Relaxed structures: amorphous SiO2/HfO2 with an oxide layer of 75% Al and 25% Mg

Each slab has the added oxide between SiO2 below and HfO2 above. Learned potentials melted, quenched and relaxed it. DFT then relaxed only its middle, for up to 12 steps.

A slab (Al6Hf24Mg2O107Si24), relaxed in r2SCAN:
163
Lattice="10.5 0 0 0 10.5 0 0 0 28" pbc="T T F"
O 7.549 8.555 5.149
O 9.002 6.321 5.33
O 10.416 8.448 5.285
O 5.518 10.246 5.493
O 6.22 2.295 5.68
Si 8.935 7.883 5.69
O 3.552 1.296 5.79
O 8.865 1.651 5.873
O 2.024 6.709 5.942
O 2.268 9.375 5.902
O 0.997 1.225 6.018
O 8.237 4.099 6.14
O 0.493 4.634 6.088
Si 5.123 1.172 6.17
Si 1.264 8.144 6.189
Si 6.49 9.203 6.227
Si 2.34 0.419 6.424
Si 7.66 2.62 6.392
Si 9.44 5.14 6.358
Si 10.136 1.412 6.843
Si 1.809 5.321 6.809
O 3.163 4.462 7.111
O 5.609 8.139 7.083
O 8.773 8.165 7.298
O 7.305 10.165 7.276
O 9.89 0.076 7.722
O 0.75 8.021 7.738
O 5.156 1.197 7.808
O 9.471 5.821 7.836
O 10.246 2.674 7.872
O 2.434 0.303 8.034
O 7.465 2.416 7.996
Si 8.641 9.618 8
O 1.423 5.681 8.362
O 5.323 3.706 8.508
Si 4.047 4.688 8.503
O 4.529 6.225 8.514
Si 0.167 6.698 8.534
Si 5.025 7.752 8.559
Si 6.013 2.256 8.705
O 3.753 8.69 8.975
Si 0.147 2.633 9.454
O 6.288 8.03 9.546
Si 2.018 0.497 9.563
O 8.662 9.63 9.624
O 1.647 2.052 9.676
O 2.998 4.637 9.82
O 0.743 10.084 9.961
O 0.245 4.068 10.125
O 9.589 1.639 10.167
O 6.001 1.771 10.203
O 0.398 6.601 10.152
Si 9.77 0.04 10.435
Si 1.458 5.178 10.367
O 3.175 0.028 10.585
Si 3.469 8.93 10.612
Si 6.314 7.944 11.159
O 6.012 6.385 11.434
O 2.538 7.952 11.386
O 4.937 8.905 11.538
Si 6.075 2.054 11.809
O 6.175 3.685 11.941
O 1.617 5.135 12.006
O 7.387 8.696 12.034
O 9.628 10.311 12.017
O 7.357 1.245 12.301
O 4.723 1.472 12.497
Si 6.295 5.184 12.499
O 1.502 1.274 12.575
Mg 1.691 6.978 12.816
O 7.831 5.467 12.934
Al 7.922 10.183 12.859
Mg 1.208 3.364 13.005
Al 3.147 1.276 13.24
Al 5.085 9.556 13.253
Al 0.229 0.285 13.479
O 5.147 5.367 13.636
O 9.984 4.127 13.879
O 3.549 10.117 13.872
Si 8.98 5.429 14.066
O 9.877 6.777 14.141
O 5.353 7.932 14.169
O 0.917 9.235 14.172
O 6.464 10.143 14.173
O 9.057 10.154 14.26
O 2.736 2.606 14.41
O 2.974 6.997 14.368
Si 4.514 6.537 14.58
O 0.194 1.68 14.717
Al 9.555 2.963 15.163
O 8.019 2.243 15.347
O 8.181 5.052 15.442
Hf 9.78 8.393 15.436
Hf 2.597 9.06 15.446
Al 6.044 8.827 15.625
O 7.775 8.499 15.735
Hf 7.928 0.406 15.869
Hf 1.801 2.145 16.09
O 4.948 6.016 16.077
O 2.277 0.292 16.343
O 1.164 8.018 16.427
O 4.357 8.489 16.462
O 10.448 3.315 16.686
O 9.74 10.133 16.672
O 6.124 10.309 16.688
Hf 6.702 5.008 16.782
O 5.699 3.388 17.007
O 9.527 7.119 17.304
O 2.761 3.077 17.567
O 6.654 6.926 17.653
O 8.004 1.059 18.002
O 2.766 6.597 18.143
Hf 4.614 7.167 18.111
Hf 0.931 7.129 18.207
O 8.091 4.82 18.322
Hf 4.428 3.39 18.493
Hf 9.721 3.676 18.53
Hf 6.343 0.003 18.617
Hf 9.63 10.485 18.606
Hf 8.239 7.127 18.751
O 5.157 5.254 18.948
O 8.003 9.106 18.9
O 0.233 5.298 19.043
O 5.369 1.697 19.124
O 10.472 1.796 19.062
O 0.315 8.809 19.11
O 5.318 8.804 19.106
O 4.068 0.033 20.732
O 9.319 0.032 20.724
O 4.063 3.537 20.734
O 9.315 3.54 20.724
O 4.064 7.034 20.734
O 9.316 7.032 20.724
O 1.346 0.029 20.923
O 6.593 0.031 20.925
O 1.343 3.528 20.926
O 6.59 3.532 20.929
O 1.343 7.028 20.928
O 6.592 7.031 20.93
Hf 0.233 1.778 21.208
Hf 5.48 1.781 21.218
Hf 0.23 5.279 21.211
Hf 5.478 5.282 21.219
Hf 0.233 8.777 21.209
Hf 5.481 8.782 21.217
Hf 2.815 0.027 22.316
Hf 8.069 0.03 22.31
Hf 2.814 3.527 22.318
Hf 8.068 3.532 22.312
Hf 2.815 7.027 22.318
Hf 8.069 7.03 22.313
O 1.669 1.776 22.739
O 4.111 1.781 22.689
O 6.924 1.78 22.739
O 9.363 1.783 22.678
O 1.668 5.276 22.741
O 4.109 5.282 22.692
O 6.921 5.281 22.742
O 9.361 5.284 22.685
O 1.669 8.78 22.74
O 4.111 8.78 22.689
O 6.923 8.783 22.74
O 9.363 8.78 22.68

A slab (Al6Hf24Mg2O107Si24), relaxed in r2SCAN:
163
Lattice="10.5 0 0 0 10.5 0 0 0 28" pbc="T T F"
O 5.884 4.93 5.089
O 6.747 2.186 5.176
O 7.482 9.965 5.242
O 4.007 6.961 5.374
O 6.456 7.503 5.387
O 4.28 2.982 5.538
O 2.08 8.963 5.582
O 2.395 1.121 5.658
Si 5.82 3.424 5.745
O 1.711 3.65 5.742
O 1.597 6.34 5.711
Si 5.43 6.338 5.817
Si 7.099 0.85 6.042
Si 2.645 7.499 6.063
O 8.898 7.745 6.1
Si 7.484 8.54 6.053
Si 2.865 2.581 6.178
O 9.919 5.189 6.161
Si 1.023 4.974 6.353
Si 1.762 10.338 6.412
O 0.201 0.15 6.742
O 5.765 0.5 6.942
Si 9.241 6.435 6.99
O 8.332 1.097 7.062
O 6.34 3.605 7.286
O 5.428 6.012 7.432
O 7.07 8.876 7.601
O 7.943 5.783 7.682
O 2.886 7.628 7.668
O 3.097 2.569 7.778
Si 9.657 0.679 7.872
O 2.472 10.2 7.856
O 1.308 4.886 7.955
Si 6.574 5.019 8.069
O 10.321 6.966 8.112
Si 6.027 9.979 8.192
Si 3.154 8.936 8.59
O 10.076 2.051 8.666
O 4.735 9.194 8.72
Si 0.529 5.817 9.04
O 9.444 10.021 9.081
O 6.647 0.455 9.292
Si 2.849 2.281 9.35
O 6.457 4.843 9.644
O 1.833 1.078 9.738
O 9.723 5.097 9.766
O 4.409 2.04 9.909
Si 0.518 2.115 10.115
O 1.752 3.33 10.06
O 2.586 8.934 10.102
O 1.395 6.486 10.175
Si 5.822 1.355 10.323
Si 9.586 9.971 10.697
O 6.974 2.445 10.802
Si 6.643 4.028 10.991
O 10.392 0.821 11.13
O 9.969 3.107 11.293
Si 9.566 4.697 11.322
O 5.621 0.309 11.508
O 4.527 8.031 11.534
O 9.991 8.514 11.458
Al 0.736 7.109 11.636
Si 3.081 8.757 11.642
O 5.236 4.058 11.76
O 7.902 4.677 11.849
O 8.317 10.188 11.76
Mg 8.944 1.666 12.335
O 10.238 5.793 12.278
O 1.987 7.938 12.47
O 3.3 10.211 12.458
O 7.448 7.425 12.598
Al 5.777 8.039 12.643
Si 4.752 0.295 12.847
Al 8.647 8.742 12.796
Si 4.833 3.448 13.231
O 4.922 1.803 13.437
O 3.292 3.849 13.388
Al 6.932 5.835 13.706
O 5.542 9.56 13.671
O 5.536 6.913 14.016
O 6.066 4.166 14.059
O 8.752 2.199 14.182
O 8.757 9.195 14.466
O 0.921 3.046 14.577
Si 2.373 3.722 14.745
Mg 7.635 3.509 15.139
O 7.972 5.544 15.067
Al 10.062 2.285 15.374
O 2.462 5.231 15.377
Hf 5.299 8.379 15.439
O 3.255 2.683 15.656
O 3.471 8.781 15.694
O 10.098 0.757 16.403
Hf 8.571 9.745 16.365
O 6.452 9.572 16.489
O 9.233 3.357 16.593
O 6.036 6.98 16.809
Hf 7.788 5.929 17.019
O 8.763 7.676 17
O 7.565 0.987 17.116
O 6.897 3.863 17.133
O 1.182 7.48 17.1
O 1.341 3.866 17.23
Hf 2.371 5.7 17.285
O 2.069 0.464 17.384
Hf 2.849 2.377 17.519
Hf 2.669 8.998 17.49
Al 8.119 2.502 17.756
O 3.785 4.343 18.003
O 3.601 7.142 18.095
O 4.668 1.895 18.159
Hf 6.027 0.338 18.336
O 4.444 9.489 18.306
O 9.519 9.52 18.301
O 9.296 5.623 18.416
Hf 0.287 0.564 18.504
Hf 10.306 7.575 18.525
Hf 5.555 3.824 18.644
Hf 0.021 3.975 18.66
Hf 5.443 7.623 18.684
O 9.499 2.198 18.845
O 6.479 5.742 19.018
O 1.281 5.698 19.094
O 1.349 9.156 19.118
O 1.516 2.272 19.156
O 6.885 2.252 19.151
O 6.794 9.122 19.151
O 5.496 7.455 20.748
O 0.246 0.467 20.751
O 5.498 0.465 20.753
O 0.243 3.955 20.761
O 5.494 3.954 20.755
O 0.245 7.453 20.75
O 2.771 0.458 20.942
O 8.021 0.461 20.949
O 2.767 7.451 20.939
O 8.018 7.459 20.946
O 2.767 3.954 20.955
O 8.018 3.958 20.958
Hf 1.651 2.205 21.241
Hf 6.903 2.208 21.243
Hf 1.651 5.702 21.24
Hf 6.903 5.707 21.237
Hf 1.655 9.205 21.228
Hf 6.906 9.209 21.236
Hf 4.237 0.454 22.332
Hf 9.49 0.459 22.335
Hf 4.238 3.952 22.337
Hf 9.487 3.957 22.344
Hf 4.236 7.452 22.327
Hf 9.487 7.458 22.333
O 0.279 2.204 22.714
O 5.527 2.206 22.712
O 0.277 5.709 22.712
O 5.527 5.706 22.704
O 0.279 9.209 22.695
O 5.526 9.206 22.7
O 3.087 2.2 22.767
O 8.339 2.207 22.771
O 3.088 5.707 22.763
O 8.337 5.713 22.765
O 3.088 9.202 22.753
O 8.34 9.208 22.764

A slab (Al6Hf24Mg2O107Si24), relaxed in r2SCAN:
163
Lattice="10.5 0 0 0 10.5 0 0 0 28" pbc="T T F"
O 0.84 8.941 5.018
O 9.098 7.178 5.261
O 5.346 7.885 5.337
O 3.725 9.862 5.281
O 8.989 4.465 5.523
O 6.382 10.398 5.472
O 1.665 0.791 5.585
O 8.192 1.866 5.678
O 2.261 3.598 5.75
O 4.191 5.452 5.714
O 6.791 5.821 5.738
Si 2.143 9.735 5.723
Si 9.937 8.491 5.797
Si 5.168 9.394 5.905
O 8.937 9.77 5.887
Si 8.383 5.905 6.007
Si 5.375 6.476 6.136
Si 7.77 0.373 6.186
Si 1.586 2.216 6.347
Si 9.028 3.075 6.375
Si 2.922 4.879 6.541
O 0.037 2.566 6.553
O 1.899 6.135 6.78
O 2.336 8.826 7.084
O 10.449 7.977 7.252
O 5.347 9.317 7.534
O 8.534 5.994 7.633
Si 1.474 7.513 7.56
O 2.355 1.893 7.734
O 5.153 6.781 7.733
O 7.542 0.557 7.782
O 8.458 3.424 7.873
O 3.437 4.273 7.972
Si 5.214 8.133 8.648
Si 8.52 4.809 8.743
Si 2.932 2.97 8.787
O 1.757 7.323 9.108
Si 7.462 10.184 9.187
O 6.73 8.707 9.255
O 7.107 4.901 9.512
O 1.532 3.419 9.633
O 9.785 4.867 9.708
O 9.006 9.979 9.717
O 3.913 2.39 9.882
O 4.44 7.822 10.005
O 6.737 0.743 10.209
Si 0.594 4.344 10.528
Si 1.294 7.232 10.646
O 10.296 7.802 10.724
Si 6.453 4.689 10.948
O 1.404 5.651 11.023
Si 9.499 9.187 11.047
O 4.965 5.193 11.077
Al 3.474 1.962 11.534
O 6.896 3.153 11.484
Si 6.47 1.493 11.592
O 2.197 0.828 11.747
O 2.368 7.834 11.666
Hf 4.105 6.897 11.756
O 8.146 8.7 11.779
O 10.389 3.772 11.892
O 7.458 5.532 11.99
O 10.474 10.027 12.011
O 5.01 1.407 12.175
O 2.868 3.359 12.43
Al 7.509 7.263 12.407
Mg 8.512 3.879 12.473
O 7.585 0.979 12.696
O 5.774 7.606 12.738
Si 1.063 0.469 12.803
O 0.219 1.67 13.461
Al 0.411 3.344 13.563
O 3.837 5.644 13.577
Si 3.067 4.168 13.786
O 8.713 7.088 13.766
Si 7.631 0.102 14.065
O 0.778 8.056 14.141
O 3.533 8.441 14.181
Al 5.245 8.422 14.249
O 1.75 10.341 14.167
O 9.314 3.884 14.313
O 8.973 9.7 14.258
O 6.282 9.792 14.443
O 1.574 4.274 14.45
Si 9.703 8.285 14.474
O 4.156 3.546 14.827
Si 2.091 8.892 14.756
O 7.126 4.337 15.057
Hf 5.29 5.106 15.18
O 7.634 1.208 15.264
Hf 8.729 5.788 15.427
O 5.678 7.177 15.425
Al 8.267 2.851 15.607
O 9.61 7.694 15.957
O 2.087 8.704 16.428
O 9.672 2.707 16.691
O 10.011 5.43 16.828
O 2.087 2.425 16.963
O 7.555 6.136 16.98
Hf 6.359 0.529 17.07
O 7.209 2.587 17.144
O 5.112 5.005 17.11
O 2.113 5.553 17.085
O 7.497 9.24 17.074
Mg 0.798 7.165 17.221
Hf 0.861 3.893 17.305
O 4.927 9.559 17.331
Hf 6.139 7.71 17.393
O 4.943 1.873 17.63
Al 5.831 3.533 18.026
Hf 3.117 9.017 18.317
O 4.47 7.335 18.433
O 9.725 0.462 18.538
Hf 3.177 2.19 18.547
Hf 8.782 2.256 18.557
Hf 3.437 5.559 18.578
Hf 8.735 5.74 18.639
O 9.806 7.5 18.606
Hf 8.789 9.242 18.652
O 2.45 0.319 18.946
O 7.173 0.542 18.925
O 9.856 3.971 18.89
O 2.006 7.469 18.975
O 4.443 3.843 19.095
O 1.956 3.917 19.068
O 7.225 4.075 19.055
O 7.253 7.472 19.082
O 3.168 2.197 20.693
O 8.416 2.208 20.685
O 3.17 5.703 20.692
O 8.419 5.694 20.685
O 3.166 9.199 20.693
O 8.414 9.196 20.684
O 0.642 2.201 20.879
O 5.89 2.201 20.88
O 0.645 5.702 20.884
O 5.893 5.7 20.878
O 0.64 9.201 20.879
O 5.888 9.201 20.88
Hf 1.759 0.451 21.175
Hf 7.005 0.451 21.168
Hf 1.762 3.951 21.175
Hf 7.013 3.95 21.17
Hf 1.761 7.452 21.177
Hf 7.008 7.451 21.167
Hf 4.427 2.199 22.275
Hf 9.674 2.2 22.269
Hf 4.43 5.699 22.273
Hf 9.674 5.698 22.271
Hf 4.424 9.199 22.276
Hf 9.672 9.199 22.268
O 3.133 0.449 22.647
O 8.383 0.452 22.633
O 3.138 3.952 22.645
O 8.385 3.952 22.646
O 8.384 7.448 22.637
O 3.136 7.452 22.649
O 0.323 0.45 22.697
O 5.576 0.45 22.7
O 0.327 3.948 22.699
O 5.58 3.95 22.698
O 5.578 7.449 22.697
O 0.324 7.452 22.701

A slab (Al6Hf24Mg2O107Si24), relaxed in r2SCAN:
163
Lattice="10.5 0 0 0 10.5 0 0 0 29" pbc="T T F"
O 9.739 0.756 5.494
O 1.187 9.284 5.624
O 9.006 8.667 5.822
O 8.738 3.546 5.921
O 8.251 6.157 5.905
Si 10.173 9.781 6.08
O 3.973 8.956 6.223
O 6.047 0.08 6.339
O 2.245 6.961 6.281
Si 9.345 2.083 6.405
O 5.645 2.652 6.43
O 3.972 4.904 6.43
O 6.487 8.022 6.492
Si 2.411 8.58 6.495
Si 8.047 7.609 6.619
Si 8.325 4.835 6.842
O 3.032 2.526 6.948
Si 5.438 9.182 6.898
Si 6.451 1.424 7.143
O 0.265 2.458 7.071
Si 4.377 3.445 7.062
Si 2.793 5.747 7.209
O 8.058 1.578 7.265
Si 1.647 2.975 7.703
O 1.712 4.614 7.681
O 6.914 4.845 7.689
O 10.213 9.863 7.701
O 9.506 5.06 7.955
O 2.159 9.079 8.031
O 8.411 7.379 8.228
O 3.34 6.514 8.522
O 5.422 9.258 8.541
O 4.755 3.789 8.622
O 0.404 7.352 8.625
Si 0.667 8.96 8.645
O 5.941 1.275 8.675
Si 9.608 6.411 8.853
O 1.731 2.239 9.132
Si 6.05 4.673 9.07
Si 5.549 0.006 9.59
O 5.328 5.843 9.922
O 7.093 3.903 10.023
Si 3.68 5.816 9.999
O 0.532 9.523 10.137
O 3.066 4.3 10.299
O 4.218 0.524 10.35
O 9.546 5.988 10.4
Si 1.979 3.118 10.517
O 6.626 10.18 10.744
O 0.676 3.958 11.045
O 9.051 0.418 11.262
O 3.122 6.584 11.294
Si 10.126 9.754 11.433
Si 10.009 4.954 11.55
O 2.395 1.935 11.552
Si 7.282 3.614 11.598
Si 3.601 0.862 11.792
Si 7.509 0.479 11.86
O 7.086 2.045 11.871
O 8.816 3.985 12.005
O 9.499 8.365 12.044
O 6.279 4.516 12.444
O 3.315 9.874 12.399
O 0.66 10.02 12.677
O 10.313 5.887 12.914
Al 2.908 6.026 12.915
O 4.477 1.595 12.96
O 7.416 10.38 13.319
O 2.264 4.5 13.492
O 2.1 7.721 13.524
O 4.554 6.087 13.723
Hf 0.022 8.14 13.678
Si 3.026 9.138 13.794
O 0.833 2.087 14.015
Al 6.231 5.145 14.04
Al 0.747 0.4 14.217
Si 1.54 3.453 14.533
Al 9.675 5.335 14.501
O 4.392 8.601 14.519
O 7.98 4.998 14.58
Hf 4.539 2.256 14.766
O 2.243 10.141 14.777
O 9.962 9.776 14.873
Mg 8.082 0.053 15.044
O 5.746 3.753 15.036
Si 4.486 7.068 15.037
O 0.309 4.258 15.246
O 9.919 6.939 15.335
O 2.79 2.873 15.488
Mg 7.636 3.41 15.694
O 5.924 6.606 15.681
O 5.778 1.111 15.824
O 3.192 6.701 15.896
O 8.658 1.739 15.97
Al 10.431 7.114 17.005
O 1.342 8.148 17.224
O 7.421 4.536 17.363
O 7.753 10.056 17.369
Hf 6.009 6.008 17.648
O 3.914 0.102 17.734
O 0.811 0.4 17.709
Hf 5.965 0.795 17.738
Hf 9.313 1.105 17.684
O 4.182 5.051 17.653
O 0.765 5.66 17.678
Hf 2.697 6.608 17.823
O 4.562 7.59 18.074
Al 2.415 1.046 18.185
O 9.823 2.874 18.445
O 9.626 7.993 18.35
O 5.075 2.33 18.537
O 7.573 1.84 18.617
O 2.282 2.731 18.694
O 7.092 7.242 18.684
Hf 0.773 9.157 18.949
Hf 7.871 3.771 19.121
Hf 0.681 4.194 19.055
Hf 7.898 8.923 19.063
Hf 4.068 3.813 19.164
Hf 4.057 9.134 19.168
O 2.403 7.942 19.428
O 5.982 9.972 19.464
O 5.999 4.839 19.581
O 2.464 5.179 19.626
O 9.495 10.281 19.565
O 9.413 5.032 19.68
O 2.401 10.475 19.654
O 0.691 3.868 21.259
O 4.216 3.869 21.262
O 7.704 3.866 21.265
O 0.706 9.119 21.257
O 4.226 9.12 21.255
O 7.716 9.117 21.26
O 4.211 1.148 21.448
O 0.707 1.146 21.45
O 7.71 1.148 21.457
O 0.708 6.394 21.457
O 4.214 6.395 21.458
O 7.71 6.397 21.463
Hf 2.46 0.037 21.735
Hf 5.962 0.033 21.738
Hf 9.458 0.032 21.741
Hf 2.459 5.288 21.742
Hf 9.456 5.282 21.748
Hf 5.961 5.282 21.751
Hf 0.703 2.619 22.842
Hf 4.208 2.618 22.843
Hf 7.706 2.619 22.85
Hf 0.712 7.871 22.843
Hf 4.217 7.873 22.843
Hf 7.714 7.873 22.849
O 2.45 3.918 23.209
O 5.955 3.916 23.227
O 9.449 3.916 23.226
O 2.467 9.171 23.206
O 5.967 9.169 23.218
O 9.463 9.168 23.22
O 2.457 1.478 23.26
O 5.953 1.473 23.266
O 9.459 1.473 23.268
O 2.463 6.731 23.266
O 5.961 6.728 23.274
O 9.465 6.726 23.272

A slab (Al6Hf24Mg2O107Si24), relaxed in r2SCAN:
163
Lattice="10.5 0 0 0 10.5 0 0 0 28" pbc="T T F"
O 8.508 2.124 5.215
O 8 7.351 5.225
O 0.157 7.94 5.182
O 2.84 7.321 5.265
O 0.565 1.267 5.369
O 5.411 6.386 5.43
O 2.162 9.77 5.379
O 5.884 2.443 5.454
O 3.276 1.653 5.585
O 7.429 4.682 5.583
O 9.048 9.944 5.58
Si 9.534 1 5.848
Si 1.643 8.293 5.762
Si 9.2 8.319 5.832
Si 7.337 3.072 5.888
Si 6.974 6.236 5.901
Si 1.981 0.748 5.994
Si 3.934 6.487 6.124
O 3.195 5.057 6.349
Si 4.66 1.943 6.404
O 4.979 0.571 7.22
O 9.196 7.953 7.434
O 1.437 8.235 7.359
O 9.583 1.3 7.451
O 7.467 2.858 7.496
O 4.41 3.12 7.493
O 7.012 6.582 7.503
O 1.915 0.639 7.64
Si 3.121 4.091 7.637
O 4.149 7.168 7.566
O 1.792 3.168 7.769
O 7.395 0.229 8.066
Si 8.22 1.629 8.254
Si 5.835 0.018 8.473
Si 8.152 7.243 8.463
Si 1.863 1.843 8.732
O 5.487 8.971 8.728
Si 4.448 7.789 8.989
Si 1.481 8.229 8.994
O 3.206 4.853 9.056
O 8.796 5.982 9.219
O 0.724 6.89 9.474
O 3.021 8.292 9.524
O 0.513 1.626 9.67
O 8.526 2.147 9.704
O 7.922 8.291 9.671
O 5.618 0.877 9.849
O 0.883 9.509 9.826
O 2.738 1.138 9.979
O 10.431 4.33 10.011
O 4.954 6.569 9.984
Si 10.118 5.943 10.192
Si 3.812 5.427 10.436
Si 1.297 0.417 10.49
Si 9.285 3.305 10.526
O 8.037 4.042 11.254
O 2.652 6.101 11.315
Si 7.64 8.453 11.278
O 6.395 9.443 11.344
Si 5.845 0.462 11.432
O 4.577 4.389 11.389
Mg 6.423 5.201 11.382
O 9.822 6.325 11.716
O 9.888 2.519 11.809
O 7.239 6.977 11.869
O 0.969 0.364 12.119
O 4.434 0.16 12.186
O 6.83 1.475 12.241
O 8.764 9.128 12.232
Si 2.73 6.926 12.736
O 4.037 7.921 12.743
O 1.426 7.832 12.845
Si 0.396 1.836 12.906
Mg 3.314 3.748 13.018
Hf 8.077 2.849 13.13
O 1.677 2.669 13.238
O 6.898 4.837 13.269
Hf 8.558 6.235 13.292
Si 4.274 9.473 13.342
Al 1.379 9.418 13.494
O 9.604 1.407 13.836
O 9.429 4.391 13.77
O 2.828 5.667 13.811
O 2.905 9.868 14.078
Hf 8.777 9.774 14.165
O 5.57 9.456 14.274
O 4.605 3.43 14.457
O 8.265 7.832 14.611
O 0.105 9.591 14.589
O 7.467 2.842 15.018
Hf 6.194 4.544 15.124
Al 9.601 4.651 15.505
O 8 5.585 15.541
O 7.607 0.228 15.552
Al 3.077 5.535 15.566
O 0.372 5.826 15.695
O 4.835 5.97 15.672
Al 5.876 10.218 15.829
Al 4.331 2.614 16.025
O 4.668 0.951 16.074
O 3.018 3.907 16.506
O 2.681 6.951 16.645
Hf 7.912 7.302 16.742
O 5.826 3.384 16.85
O 9.46 3.443 16.758
O 6.139 8.659 16.831
O 9.575 8.47 16.864
Hf 7.863 1.789 16.987
Hf 0.658 7.049 17.29
Hf 4.623 7.177 17.466
O 9.415 0.858 17.747
O 6.471 6.165 17.759
O 9.233 6.135 17.864
O 6.645 0.554 18.004
O 1.094 5.514 18.475
Hf 9.592 9.596 18.549
Hf 2.616 4.15 18.573
Hf 9.792 4.304 18.551
Hf 5.92 4.387 18.615
O 4.159 5.603 18.602
Al 6.21 9.512 18.753
O 7.828 3.378 18.869
O 0.71 8.426 18.889
O 7.818 8.61 18.926
O 0.912 3.087 19.015
O 4.342 3.112 19.038
O 4.7 8.511 18.953
O 2.631 4.377 20.665
O 6.128 4.384 20.663
O 9.629 4.378 20.66
O 2.632 9.625 20.664
O 6.129 9.633 20.661
O 9.626 9.629 20.662
O 2.628 1.848 20.857
O 6.128 1.856 20.855
O 9.63 1.851 20.857
O 2.628 7.098 20.858
O 6.129 7.106 20.862
O 9.629 7.101 20.852
Hf 0.88 2.965 21.147
Hf 4.378 2.968 21.146
Hf 7.879 2.969 21.144
Hf 0.879 8.214 21.144
Hf 4.377 8.217 21.148
Hf 7.879 8.219 21.145
Hf 2.628 0.379 22.249
Hf 6.128 0.383 22.245
Hf 9.627 0.38 22.247
Hf 6.128 5.632 22.25
Hf 9.628 5.631 22.244
Hf 2.628 5.628 22.25
O 0.878 4.335 22.618
O 4.38 4.336 22.621
O 7.879 4.337 22.618
O 0.877 9.585 22.615
O 4.38 9.586 22.622
O 7.879 9.587 22.62
O 0.878 1.526 22.676
O 4.378 1.528 22.673
O 7.877 1.53 22.67
O 0.876 6.777 22.673
O 4.376 6.778 22.677
O 7.881 6.779 22.672

A slab (Al6Hf24Mg2O107Si24), relaxed in r2SCAN:
163
Lattice="10.5 0 0 0 10.5 0 0 0 29" pbc="T T F"
O 2.934 7.616 5.456
O 2.021 5.082 5.609
O 2.283 10.496 5.824
O 10.009 3.853 5.974
O 4.697 5.555 6.014
Si 3.159 6.142 6.139
O 1.854 2.555 6.229
O 7.084 4.106 6.23
Si 2.674 8.983 6.338
Si 1.091 3.98 6.407
O 6.705 0.15 6.588
Si 2.622 1.268 6.808
O 4.266 1.364 6.795
Si 8.585 3.684 6.821
O 9.384 10.019 6.784
Si 6.032 5.204 6.904
O 4.204 9.258 6.915
Si 5.177 0.056 7.194
O 8.49 2.088 7.165
O 6.965 6.523 7.157
O 1.292 8.655 7.169
Si 8.154 0.487 7.315
O 9.471 7.399 7.388
Si 10.236 8.835 7.58
O 2.877 6.383 7.727
O 1.141 4.42 7.974
O 8.774 4.814 8.001
Si 8.352 6.4 8.02
O 2.164 1.002 8.367
O 5.543 4.683 8.377
Si 2.068 5.465 8.79
O 5.476 10.496 8.757
O 8.065 0.122 8.893
O 10.206 9.215 9.161
O 4.1 2.54 9.405
Si 4.695 4.067 9.604
O 7.981 6.714 9.551
Si 6.671 0.436 9.729
Si 2.669 1.797 9.694
O 3.319 4.922 9.722
O 1.232 6.423 9.802
O 6.717 2.005 10.003
O 1.625 2.905 10.336
Si 10.002 9.304 10.74
O 5.825 4.147 10.811
Si 7.735 7.232 11.035
O 2.594 0.887 11.074
O 9.775 0.334 11.213
O 8.682 8.514 11.246
O 6.32 10.306 11.174
Si 6.917 2.975 11.282
Si 1.299 6.989 11.331
O 6.218 7.737 11.357
O 0.763 8.533 11.404
O 8.6 2.844 11.479
Si 1.923 2.26 11.851
O 2.834 7.101 11.901
O 8.008 6.094 12.133
Si 9.489 1.613 12.162
Si 6.031 9.107 12.205
O 0.483 6.03 12.293
O 0.471 2.147 12.598
O 3.075 2.873 12.715
O 6.487 2.678 12.786
O 4.473 8.973 12.837
Si 3.616 7.587 13.19
O 8.688 1.231 13.529
Mg 4.735 2.51 13.541
O 6.956 9.277 13.488
Si 7.967 5.854 13.723
O 4.474 6.389 13.826
Al 0.279 5.46 13.889
O 9.139 4.76 14.011
Mg 8.01 3.089 14.127
O 6.638 5.04 14.144
O 5.268 0.752 14.401
O 2.741 8.261 14.428
O 1.333 4.301 14.523
Hf 3.606 10.28 14.647
O 8.124 7.081 14.703
Hf 7.386 0.185 14.816
O 2.223 1.082 14.826
Si 5.169 5.321 14.815
O 0.356 7.007 14.912
O 4.667 3.785 15.011
Al 9.42 7.827 15.533
Hf 1.315 2.736 15.564
O 7.219 2.224 15.711
O 8.916 9.499 15.684
O 9.904 2.472 15.841
Al 1.853 7.402 15.764
O 2.647 5.987 16.267
O 5.301 5.711 16.375
O 3.981 9.924 16.486
O 6.722 10.129 16.7
Hf 5.636 3.42 16.893
O 4.201 1.946 17.043
O 7.418 4.35 17.216
Al 5.345 0.56 17.32
O 9.564 7.48 17.295
O 1.708 8.306 17.281
Hf 8.607 2.6 17.367
O 1.902 3.367 17.44
O 9.803 4.363 17.695
Hf 3.757 6.018 17.812
Hf 8.394 9.38 17.804
O 9.276 0.723 17.854
O 4.269 7.873 18.022
Al 3.051 9.451 17.988
O 6.495 1.901 18.136
Hf 8.379 5.871 18.127
O 7.212 7.603 18.143
O 1.968 0.5 18.152
Al 2.883 2.053 18.289
O 4.831 4.417 18.545
O 4.746 10.236 18.803
Hf 0.675 4.247 19.104
Hf 0.774 7.715 19.102
O 2.088 5.844 19.196
O 10.103 9.286 19.179
Hf 5.749 8.35 19.325
Hf 0.189 0.782 19.372
O 7.208 9.893 19.531
O 1.548 2.477 19.645
O 9.462 2.55 19.6
O 9.916 6.071 19.605
O 2.487 8.895 19.628
O 4.029 2.16 19.693
O 7.37 5.275 19.771
Hf 5.547 0.883 20.396
O 4.643 6.503 20.398
Hf 5.551 4.549 20.47
O 6.449 2.795 20.876
O 7.048 7.68 20.889
O 1.507 0.496 21.087
O 5.034 9.188 21.088
O 9.518 0.471 21.21
O 1.142 4.352 21.212
O 1.361 7.612 21.226
Hf 2.718 2.36 21.349
Hf 8.324 2.217 21.501
O 3.766 4.178 21.501
Hf 2.661 5.973 21.526
Hf 8.357 6.04 21.466
O 9.403 7.83 21.464
Hf 2.949 9.397 21.535
O 9.012 4.136 21.705
O 3.945 0.821 21.773
O 7.017 0.633 21.869
Hf 8.02 9.339 21.871
O 6.448 5.552 22.246
Hf 5.574 7.416 22.325
O 3.579 7.563 22.587
Hf 0.325 0.569 22.799
Hf 0.149 4.185 22.906
Hf 0.264 7.723 22.925
O 1.537 2.401 23.011
O 9.533 2.22 23.193
O 1.53 5.827 23.234
O 9.553 6.01 23.246
O 1.618 9.448 23.165
O 6.85 8.543 23.276
O 9.591 9.48 23.35
